Relaxed structures: In0.375Ga0.625As0.125Sb0.875/In0.375Al0.625As0.4375Sb0.5625 on GaSb(001)

Each layer is strained to the substrate's lattice, and an alloy is one quasirandom cell.

A superlattice of the two layers (Al15As13Ga15In18Sb35), relaxed in r2SCAN:
96
Lattice="8.6394 0 0 0 8.6394 0 0 0 37.1031" pbc="T T T"
In 8.553 0.075 0.867
In 8.573 4.254 0.901
In 4.422 8.63 0.949
Ga 4.408 4.314 0.994
As 6.405 4.302 2.448
Sb 2.147 0.022 2.549
As 6.507 0.022 2.543
Sb 2.248 4.301 2.488
Ga 6.465 6.455 3.809
Ga 6.449 2.188 3.876
Ga 2.19 2.184 4.047
Ga 2.167 6.46 3.972
Sb 8.603 2.258 5.442
Sb 8.601 6.398 5.372
Sb 4.351 6.483 5.432
Sb 4.357 2.156 5.538
Ga 4.338 4.363 7.008
Ga 8.622 4.364 7.015
Ga 4.339 8.595 7.019
In 8.625 8.616 7.043
Sb 2.164 4.402 8.531
Sb 6.477 4.409 8.54
Sb 2.27 8.558 8.648
Sb 6.373 8.551 8.652
In 6.441 2.195 10.207
Ga 2.2 6.44 10.22
Ga 6.447 6.444 10.195
In 2.207 2.2 10.254
Sb 8.618 6.478 11.68
Sb 4.352 6.378 11.798
Sb 8.615 2.145 11.892
Sb 4.355 2.261 12.009
Ga 4.43 4.379 13.527
In 8.527 4.378 13.514
In 4.401 8.58 13.527
In 8.542 8.566 13.54
Sb 2.256 4.366 15.016
As 6.372 4.356 15.059
Sb 2.158 8.605 15.175
As 6.463 8.609 15.157
Ga 6.44 2.183 16.418
Ga 2.185 2.222 16.542
Ga 6.424 6.459 16.481
Ga 2.195 6.424 16.637
Sb 8.606 2.276 17.957
Sb 8.595 6.363 17.998
Sb 4.339 2.183 18.059
Sb 4.345 6.462 18.153
In 0.025 0.008 19.566
Al 4.293 0.038 19.62
Al 4.401 4.286 19.69
Al 8.539 4.312 19.652
As 6.487 4.279 21.015
Sb 6.405 0.015 21.158
Sb 2.132 4.295 21.173
Sb 2.227 0.028 21.297
In 6.539 2.289 22.741
In 6.434 6.324 22.659
Al 2.064 2.203 22.84
Al 2.185 6.442 22.76
As 0.05 2.212 24.264
Sb 4.254 2.299 24.342
Sb 0.038 6.463 24.285
Sb 4.262 6.338 24.402
In 4.407 0.03 25.923
In 8.563 0.12 25.864
In 0.016 4.235 25.96
Al 4.313 4.279 26.065
As 2.252 4.254 27.441
As 6.396 4.278 27.43
Sb 2.148 0.038 27.544
As 6.497 0.06 27.521
Al 6.456 6.467 28.7
Al 2.185 6.318 28.784
Al 6.457 2.199 28.866
Al 2.181 2.299 28.954
As 8.625 2.3 30.176
Sb 8.621 6.345 30.209
As 4.331 2.209 30.268
Sb 4.336 6.454 30.321
In 0.069 0.1 31.652
Al 4.276 0.152 31.667
Al 4.405 4.184 31.782
Al 8.55 4.195 31.755
As 6.491 4.217 33.105
Sb 6.405 0.046 33.178
Sb 2.143 4.25 33.279
Sb 2.258 0.062 33.402
In 6.444 6.337 34.65
In 6.546 2.248 34.849
Al 2.199 6.434 34.817
Al 2.075 2.203 34.991
Sb 0.027 6.467 36.312
As 0.041 2.18 36.383
Sb 4.302 6.354 36.438
Sb 4.283 2.271 36.478
